Relaxed crystal structures

ScPt5 (Cmmm), relaxed in r2SCAN:
{"group": "Cmmm", "cell": {"a": 3.938, "b": 12.015, "c": 3.966}, "sites": [["Sc", "2a", 0, 0, 0], ["Pt", "2c", 0.5, 0, 0.5], ["Pt", "4i", 0, 0.3387, 0], ["Pt", "4j", 0, 0.1687, 0.5]]}

ScPt3 (P63/mmc), relaxed in r2SCAN:
{"group": "P6_3/mmc", "cell": {"a": 5.618, "c": 9.253}, "sites": [["Sc", "2a", 0, 0, 0], ["Sc", "2c", "1/3", "2/3", 0.25], ["Pt", "6g", 0.5, 0, 0], ["Pt", "6h", 0.8291, 0.6582, 0.25]]}

ScPt3 (R-3m), relaxed in r2SCAN:
{"group": "R-3m", "cell": {"a": 5.633, "c": 27.636}, "sites": [["Sc", "6c", 0, 0, 0.1269], ["Sc", "6c", 0, 0, 0.2903], ["Pt", "18h", 0.4964, 0.5036, 0.1244], ["Pt", "18h", 0.5008, 0.4992, 0.2922]]}

ScPt3 (P63/mmc), relaxed in r2SCAN:
{"group": "P6_3/mmc", "cell": {"a": 5.644, "c": 4.612}, "sites": [["Sc", "2c", "1/3", "2/3", 0.25], ["Pt", "6h", 0.8356, 0.6712, 0.25]]}

Sc4Pt12B (Im-3m), relaxed in r2SCAN:
{"group": "Im-3m", "cell": {"a": 8.06}, "sites": [["B", "2a", 0, 0, 0], ["Sc", "8c", 0.25, 0.25, 0.25], ["Pt", "12e", 0.2603, 0, 0], ["Pt", "12d", 0.25, 0, 0.5]]}

ScPt3 (P63/mmc), relaxed in r2SCAN:
{"group": "P6_3/mmc", "cell": {"a": 5.629, "c": 13.812}, "sites": [["Sc", "2b", 0, 0, 0.25], ["Sc", "4f", "1/3", "2/3", 0.0869], ["Pt", "6h", 0.5044, 0.0088, 0.25], ["Pt", "12k", 0.8341, 0.6682, 0.0825]]}

Sc4TcPt11 (I4/mmm), relaxed in r2SCAN:
{"group": "I4/mmm", "cell": {"a": 7.97, "c": 7.948}, "sites": [["Tc", "2a", 0, 0, 0], ["Sc", "8h", 0.2536, 0.2536, 0], ["Pt", "2b", 0, 0, 0.5], ["Pt", "4c", 0, 0.5, 0], ["Pt", "16n", 0, 0.2499, 0.2438]]}

Sc4Pt12Be (Im-3m), relaxed in r2SCAN:
{"group": "Im-3m", "cell": {"a": 8.077}, "sites": [["Be", "2a", 0, 0, 0], ["Sc", "8c", 0.25, 0.25, 0.25], ["Pt", "12e", 0.2658, 0, 0], ["Pt", "12d", 0.25, 0, 0.5]]}

Sc8Pt24B (Pm-3m), relaxed in r2SCAN:
{"group": "Pm-3m", "cell": {"a": 8.01}, "sites": [["B", "1a", 0, 0, 0], ["Sc", "8g", 0.2534, 0.2534, 0.2534], ["Pt", "6e", 0.2612, 0, 0], ["Pt", "6f", 0.2505, 0.5, 0.5], ["Pt", "12h", 0.2523, 0.5, 0]]}

Sc8Pt24B (P63mc), relaxed in r2SCAN:
{"group": "P6_3mc", "cell": {"a": 11.296, "c": 9.341}, "sites": [["B", "2b", "1/3", "2/3", 0.1216], ["Sc", "2a", 0, 0, 0.0001], ["Sc", "6c", 0.501, 0.499, 0.0035], ["Sc", "2b", "1/3", "2/3", 0.7439], ["Sc", "6c", 0.1645, 0.8355, 0.2512], ["Pt", "6c", 0.2467, 0.7533, 0.9935], ["Pt", "6c", 0.7501, 0.2499, 0.0011], ["Pt", "12d", 0.2497, 0.0007, 0], ["Pt", "6c", 0.419, 0.581, 0.2561], ["Pt", "6c", 0.9146, 0.0854, 0.2497], ["Pt", "12d", 0.4137, 0.085, 0.2491]]}

Sc9Pt27B (P63/mcm), no spin, relaxed in r2SCAN:
{"group": "P6_3/mcm", "cell": {"a": 9.805, "c": 13.9}, "sites": [["B", "2b", 0, 0, 0], ["Sc", "2a", 0, 0, 0.25], ["Sc", "4c", "1/3", "2/3", 0.25], ["Sc", "12k", 0.6618, 0, 0.088], ["Pt", "6g", 0.4945, 0, 0.25], ["Pt", "12j", 0.829, 0.6648, 0.25], ["Pt", "12k", 0.174, 0, 0.0859], ["Pt", "24l", 0.4982, 0.6666, 0.0824]]}
